Relaxed crystal structures

YbNiGa (Pnma), relaxed in r2SCAN:
{"group": "Pnma", "cell": {"a": 6.769, "b": 4.211, "c": 7.31}, "sites": [["Yb", "4c", 0.0183, 0.25, 0.1883], ["Ni", "4c", 0.294, 0.25, 0.8946], ["Ga", "4c", 0.1663, 0.25, 0.5738]]}

Y2NiGa (Amm2), relaxed in r2SCAN:
{"group": "Amm2", "cell": {"a": 4.326, "b": 3.739, "c": 10.883}, "sites": [["Y", "2a", 0, 0, 0.14], ["Y", "2b", 0.5, 0, 0.8608], ["Ni", "2a", 0, 0, 0.4392], ["Ga", "2b", 0.5, 0, 0.5719]]}

Y4Ni4H (P1), no spin, relaxed in r2SCAN:
{"group": "P1", "cell": {"a": 7.142, "b": 4.188, "c": 5.464, "alpha": 89.99, "beta": 89.47, "gamma": 90.17}, "sites": [["Y", "1a", 0.18, 0.25, 0.132], ["Y", "1a", 0.6783, 0.2545, 0.3627], ["Y", "1a", 0.8132, 0.7507, 0.8627], ["Y", "1a", 0.3164, 0.75, 0.6278], ["Ni", "1a", 0.0299, 0.2525, 0.6112], ["Ni", "1a", 0.5337, 0.2486, 0.8778], ["Ni", "1a", 0.9596, 0.7757, 0.3733], ["Ni", "1a", 0.466, 0.7504, 0.115], ["H", "1a", 0.0821, 0.5044, 0.8124]]}

La2NiGa (Amm2), relaxed in r2SCAN:
{"group": "Amm2", "cell": {"a": 4.468, "b": 3.921, "c": 11.828}, "sites": [["La", "2a", 0, 0, 0.14], ["La", "2b", 0.5, 0, 0.8685], ["Ni", "2a", 0, 0, 0.4568], ["Ga", "2b", 0.5, 0, 0.5698]]}

Y3NiGa (C2/m), relaxed in r2SCAN:
{"group": "C2/m", "cell": {"a": 14.009, "b": 3.823, "c": 9.55, "beta": 108.25}, "sites": [["Y", "4i", 0.1249, 0, 0.9975], ["Y", "4i", 0.4127, 0, 0.3247], ["Y", "4i", 0.1349, 0, 0.3778], ["Ni", "4i", 0.5441, 0, 0.1445], ["Ga", "4i", 0.7437, 0, 0.2386]]}

Lu3NiGa (C2/m), relaxed in r2SCAN:
{"group": "C2/m", "cell": {"a": 13.696, "b": 3.667, "c": 9.233, "beta": 108.32}, "sites": [["Lu", "4i", 0.1236, 0, 0.9951], ["Lu", "4i", 0.4154, 0, 0.3274], ["Lu", "4i", 0.1347, 0, 0.3828], ["Ni", "4i", 0.5421, 0, 0.1496], ["Ga", "4i", 0.7455, 0, 0.2408]]}

Sc3NiGa (C2/m), relaxed in r2SCAN:
{"group": "C2/m", "cell": {"a": 13.307, "b": 3.446, "c": 8.887, "beta": 108.03}, "sites": [["Sc", "4i", 0.1234, 0, 0.9946], ["Sc", "4i", 0.4188, 0, 0.33], ["Sc", "4i", 0.136, 0, 0.3886], ["Ni", "4i", 0.5428, 0, 0.1526], ["Ga", "4i", 0.7479, 0, 0.2425]]}

ScNi (Pnma), no spin, relaxed in r2SCAN:
{"group": "Pnma", "cell": {"a": 6.304, "b": 4.137, "c": 5}, "sites": [["Sc", "4c", 0.1815, 0.25, 0.1393], ["Ni", "4c", 0.0361, 0.25, 0.6382]]}
